Relaxed structures: Pnnm FeP2(010) on Fd-3m Si(110)

6 cells of FeP2(010) on 4 of Si(110), with [001] along [001]; the film is strained by +4.1% and +0.2% in the plane and −0.6% along its normal. The learned potential PET-MAD placed the film on the substrate, for up to three pairs of terminations. DFT then relaxed up to 6 Å on each side of the interface, with the rest of the substrate held and the rest of the film rigid, and the same atoms of each slab alone.

The interface (48 Fe, 8 H, 96 P and 96 Si atoms), relaxed in r2SCAN+rVV10:
248
Lattice="0 5.431 0 -15.3612 0 0 0 0 60.48" pbc="T T F"
H -15.353 2.223 7.841
H -11.513 2.223 7.841
H -7.673 2.223 7.841
H -3.832 2.223 7.841
H -13.43 4.58 7.841
H -9.589 4.58 7.841
H -5.749 4.58 7.841
H -1.909 4.58 7.841
Si -13.434 0.02 9.056
Si -9.593 0.02 9.056
Si -5.753 0.02 9.056
Si -1.913 0.02 9.056
Si -15.353 1.355 9.058
Si -11.513 1.355 9.058
Si -7.672 1.355 9.058
Si -3.832 1.355 9.058
Si -15.355 2.723 10.957
Si -11.515 2.723 10.957
Si -7.675 2.723 10.957
Si -3.834 2.723 10.957
Si -13.434 4.077 10.956
Si -9.594 4.077 10.956
Si -5.754 4.077 10.956
Si -1.913 4.077 10.956
Si -13.439 0.004 12.871
Si -9.598 0.004 12.871
Si -5.758 0.004 12.871
Si -1.918 0.004 12.871
Si -15.357 1.359 12.869
Si -11.517 1.359 12.869
Si -7.677 1.359 12.869
Si -3.836 1.359 12.869
Si -11.521 2.716 14.784
Si -7.681 2.716 14.784
Si -3.84 2.716 14.784
Si 0 2.716 14.784
Si -13.441 4.073 14.784
Si -9.601 4.073 14.784
Si -5.76 4.073 14.784
Si -1.92 4.073 14.784
Si -13.441 0 16.704
Si -9.601 0 16.704
Si -5.76 0 16.704
Si -1.92 0 16.704
Si -11.521 1.358 16.704
Si -7.681 1.358 16.704
Si -3.84 1.358 16.704
Si 0 1.358 16.704
Si -11.521 2.716 18.624
Si -7.681 2.716 18.624
Si -3.84 2.716 18.624
Si 0 2.716 18.624
Si -13.441 4.073 18.624
Si -9.601 4.073 18.624
Si -5.76 4.073 18.624
Si -1.92 4.073 18.624
Si -13.441 0 20.544
Si -9.601 0 20.544
Si -5.76 0 20.544
Si -1.92 0 20.544
Si -11.521 1.358 20.544
Si -7.681 1.358 20.544
Si -3.84 1.358 20.544
Si 0 1.358 20.544
Si -11.521 2.716 22.465
Si -7.681 2.716 22.465
Si -3.84 2.716 22.465
Si 0 2.716 22.465
Si -13.441 4.073 22.465
Si -9.601 4.073 22.465
Si -5.76 4.073 22.465
Si -1.92 4.073 22.465
Si -13.441 0 24.385
Si -9.601 0 24.385
Si -5.76 0 24.385
Si -1.92 0 24.385
Si -11.521 1.358 24.385
Si -7.681 1.358 24.385
Si -3.84 1.358 24.385
Si 0 1.358 24.385
Si -15.356 2.738 26.301
Si -11.493 2.748 26.29
Si -3.838 2.736 26.276
Si -5.776 4.038 26.337
Si -13.45 4.076 26.269
Si -1.89 4.082 26.285
Si -7.678 2.634 26.355
Si -9.569 4.067 26.352
Si -13.481 0.178 28.032
Si -1.825 0.124 28.108
Si -3.832 1.248 28.076
Si -11.49 1.313 28.138
Si -7.646 1.174 28.253
Si -15.351 1.56 28.33
Si -5.697 5.283 28.348
Si -9.636 5.318 28.372
Si -3.671 2.691 29.84
Si -13.386 4.218 29.821
Si -11.723 2.639 30.014
Si -7.604 2.738 29.951
Si -1.941 4.215 29.962
Si -15.322 2.993 30.285
Si -9.69 3.856 30.279
Si -5.59 3.954 30.338
P -7.923 4.985 31.93
P -12.932 2.118 32.012
P -2.996 2.092 31.95
P -2.812 4.842 32.021
P -13.143 4.89 31.972
P -7.974 2.114 32.073
Fe -14.681 3.367 32.649
Fe -4.469 0.723 32.735
Fe -14.67 0.874 32.677
Fe -9.533 3.603 32.696
Fe -4.537 3.569 32.687
Fe -9.593 0.793 32.768
P -1.06 2.154 33.288
P -0.987 4.834 33.329
P -11.287 4.853 33.306
P -6.153 2.148 33.367
P -11.21 2.192 33.408
P -6.21 4.89 33.396
P -13.861 0.803 34.697
P -8.746 0.789 34.747
P -3.626 0.772 34.721
P -13.867 3.482 34.707
P -8.731 3.535 34.736
P -3.643 3.516 34.712
Fe -7.071 2.15 35.43
Fe -1.976 2.147 35.383
Fe -12.171 2.159 35.429
Fe -12.215 4.862 35.396
Fe -7.071 4.863 35.449
Fe -1.934 4.854 35.41
P -0.286 0.798 36.129
P -0.282 3.488 36.14
P -10.531 0.779 36.157
P -5.404 0.781 36.156
P -10.518 3.521 36.158
P -5.402 3.512 36.161
P -13.068 2.147 37.493
P -7.948 2.147 37.493
P -2.828 2.147 37.493
P -13.068 4.863 37.493
P -7.948 4.863 37.493
P -2.828 4.863 37.493
Fe -14.743 0.786 38.212
Fe -9.623 0.786 38.212
Fe -4.502 0.786 38.212
Fe -14.743 3.502 38.212
Fe -9.623 3.502 38.212
Fe -4.502 3.502 38.212
P -11.297 2.147 38.931
P -6.177 2.147 38.931
P -1.057 2.147 38.931
P -11.297 4.862 38.931
P -6.177 4.862 38.931
P -1.057 4.862 38.931
P -13.858 0.794 40.285
P -8.738 0.794 40.285
P -3.618 0.794 40.285
P -13.858 3.509 40.285
P -8.738 3.509 40.285
P -3.618 3.509 40.285
Fe -12.185 2.149 41.005
Fe -7.065 2.149 41.005
Fe -1.944 2.149 41.005
Fe -12.185 4.865 41.005
Fe -7.065 4.865 41.005
Fe -1.944 4.865 41.005
P -10.506 0.79 41.721
P -5.386 0.79 41.721
P -0.265 0.79 41.721
P -10.506 3.506 41.721
P -5.386 3.506 41.721
P -0.265 3.506 41.721
P -13.068 2.147 43.078
P -7.948 2.147 43.078
P -2.828 2.147 43.078
P -13.068 4.863 43.078
P -7.948 4.863 43.078
P -2.828 4.863 43.078
Fe -14.743 0.786 43.798
Fe -9.623 0.786 43.798
Fe -4.502 0.786 43.798
Fe -14.743 3.502 43.798
Fe -9.623 3.502 43.798
Fe -4.502 3.502 43.798
P -11.297 2.147 44.516
P -6.177 2.147 44.516
P -1.057 2.147 44.516
P -11.297 4.862 44.516
P -6.177 4.862 44.516
P -1.057 4.862 44.516
P -13.858 0.794 45.87
P -8.738 0.794 45.87
P -3.618 0.794 45.87
P -13.858 3.509 45.87
P -8.738 3.509 45.87
P -3.618 3.509 45.87
Fe -12.185 2.149 46.591
Fe -7.065 2.149 46.591
Fe -1.944 2.149 46.591
Fe -12.185 4.865 46.591
Fe -7.065 4.865 46.591
Fe -1.944 4.865 46.591
P -10.506 0.79 47.306
P -5.386 0.79 47.306
P -0.265 0.79 47.306
P -10.506 3.506 47.306
P -5.386 3.506 47.306
P -0.265 3.506 47.306
P -13.085 2.15 48.644
P -7.965 2.15 48.644
P -2.844 2.15 48.644
P -13.085 4.866 48.644
P -7.965 4.866 48.644
P -2.844 4.866 48.644
Fe -14.742 0.791 49.366
Fe -9.621 0.791 49.366
Fe -4.501 0.791 49.366
Fe -14.742 3.507 49.366
Fe -9.621 3.507 49.366
Fe -4.501 3.507 49.366
P -11.291 2.15 50.039
P -6.17 2.15 50.039
P -1.05 2.15 50.039
P -11.291 4.865 50.039
P -6.17 4.865 50.039
P -1.05 4.865 50.039
P -13.787 0.797 51.447
P -8.667 0.797 51.447
P -3.546 0.797 51.447
P -13.787 3.513 51.447
P -8.667 3.513 51.447
P -3.546 3.513 51.447
Fe -12.091 2.153 52.023
Fe -6.971 2.153 52.023
Fe -1.85 2.153 52.023
Fe -12.091 4.869 52.023
Fe -6.971 4.869 52.023
Fe -1.85 4.869 52.023
P -10.512 0.8 52.763
P -5.392 0.8 52.763
P -0.271 0.8 52.763
P -10.512 3.516 52.763
P -5.392 3.516 52.763
P -0.271 3.516 52.763

The strained slab of Pnnm FeP2(010) alone (48 Fe and 96 P atoms), relaxed in r2SCAN+rVV10:
144
Lattice="0 5.431 0 -15.3612 0 0 0 0 34.56" pbc="T T F"
P -12.988 2.021 6.761
P -7.867 2.023 6.761
P -2.747 2.02 6.761
P -12.988 4.736 6.761
P -7.867 4.738 6.761
P -2.747 4.736 6.762
Fe -14.561 0.662 7.636
Fe -9.441 0.664 7.636
Fe -4.32 0.662 7.636
Fe -14.561 3.378 7.636
Fe -9.44 3.38 7.636
Fe -4.32 3.377 7.636
P -11.192 2.022 8.186
P -6.072 2.02 8.186
P -0.951 2.02 8.186
P -11.192 4.738 8.186
P -6.072 4.735 8.186
P -0.951 4.736 8.186
P -13.722 0.663 9.593
P -8.602 0.664 9.593
P -3.482 0.662 9.593
P -13.722 3.378 9.593
P -8.602 3.38 9.593
P -3.482 3.377 9.593
Fe -12.054 2.021 10.301
Fe -6.934 2.022 10.301
Fe -1.813 2.02 10.301
Fe -12.054 4.736 10.301
Fe -6.934 4.738 10.301
Fe -1.813 4.735 10.301
P -10.383 0.662 11.021
P -5.263 0.663 11.021
P -0.143 0.661 11.021
P -10.383 3.378 11.021
P -5.263 3.379 11.021
P -0.143 3.377 11.021
P -12.925 2.023 12.372
P -7.804 2.023 12.372
P -2.684 2.023 12.372
P -12.925 4.739 12.372
P -7.804 4.739 12.372
P -2.684 4.739 12.372
Fe -14.599 0.662 13.091
Fe -9.479 0.662 13.091
Fe -4.359 0.662 13.091
Fe -14.599 3.377 13.091
Fe -9.479 3.377 13.091
Fe -4.359 3.377 13.091
P -11.154 2.022 13.81
P -6.033 2.022 13.81
P -0.913 2.022 13.81
P -11.154 4.738 13.81
P -6.033 4.738 13.81
P -0.913 4.738 13.81
P -13.715 0.669 15.164
P -8.594 0.669 15.164
P -3.474 0.669 15.164
P -13.715 3.385 15.164
P -8.594 3.385 15.164
P -3.474 3.385 15.164
Fe -12.041 2.025 15.884
Fe -6.921 2.025 15.884
Fe -1.8 2.025 15.884
Fe -12.041 4.74 15.884
Fe -6.921 4.74 15.884
Fe -1.8 4.74 15.884
P -10.362 0.666 16.6
P -5.242 0.666 16.6
P -0.122 0.666 16.6
P -10.362 3.382 16.6
P -5.242 3.382 16.6
P -0.122 3.382 16.6
P -12.925 2.023 17.957
P -7.804 2.023 17.957
P -2.684 2.023 17.957
P -12.925 4.739 17.957
P -7.804 4.739 17.957
P -2.684 4.739 17.957
Fe -14.599 0.662 18.676
Fe -9.479 0.662 18.676
Fe -4.359 0.662 18.676
Fe -14.599 3.377 18.676
Fe -9.479 3.377 18.676
Fe -4.359 3.377 18.676
P -11.154 2.022 19.395
P -6.033 2.022 19.395
P -0.913 2.022 19.395
P -11.154 4.738 19.395
P -6.033 4.738 19.395
P -0.913 4.738 19.395
P -13.715 0.669 20.749
P -8.594 0.669 20.749
P -3.474 0.669 20.749
P -13.715 3.385 20.749
P -8.594 3.385 20.749
P -3.474 3.385 20.749
Fe -12.041 2.025 21.47
Fe -6.921 2.025 21.47
Fe -1.8 2.025 21.47
Fe -12.041 4.74 21.47
Fe -6.921 4.74 21.47
Fe -1.8 4.74 21.47
P -10.362 0.666 22.185
P -5.242 0.666 22.185
P -0.122 0.666 22.185
P -10.362 3.382 22.185
P -5.242 3.382 22.185
P -0.122 3.382 22.185
P -12.941 2.026 23.523
P -7.821 2.026 23.523
P -2.7 2.026 23.523
P -12.941 4.741 23.523
P -7.821 4.741 23.523
P -2.7 4.741 23.523
Fe -14.598 0.667 24.245
Fe -9.478 0.667 24.245
Fe -4.357 0.667 24.245
Fe -14.598 3.383 24.245
Fe -9.478 3.383 24.245
Fe -4.357 3.383 24.245
P -11.147 2.026 24.918
P -6.027 2.026 24.918
P -0.906 2.026 24.918
P -11.147 4.741 24.918
P -6.027 4.741 24.918
P -0.906 4.741 24.918
P -13.643 0.673 26.325
P -8.523 0.673 26.325
P -3.402 0.673 26.325
P -13.643 3.389 26.325
P -8.523 3.389 26.325
P -3.402 3.389 26.325
Fe -11.947 2.029 26.902
Fe -6.827 2.029 26.902
Fe -1.706 2.029 26.902
Fe -11.947 4.744 26.902
Fe -6.827 4.744 26.902
Fe -1.706 4.744 26.902
P -10.368 0.676 27.642
P -5.248 0.676 27.642
P -0.127 0.676 27.642
P -10.368 3.391 27.642
P -5.248 3.391 27.642
P -0.127 3.391 27.642
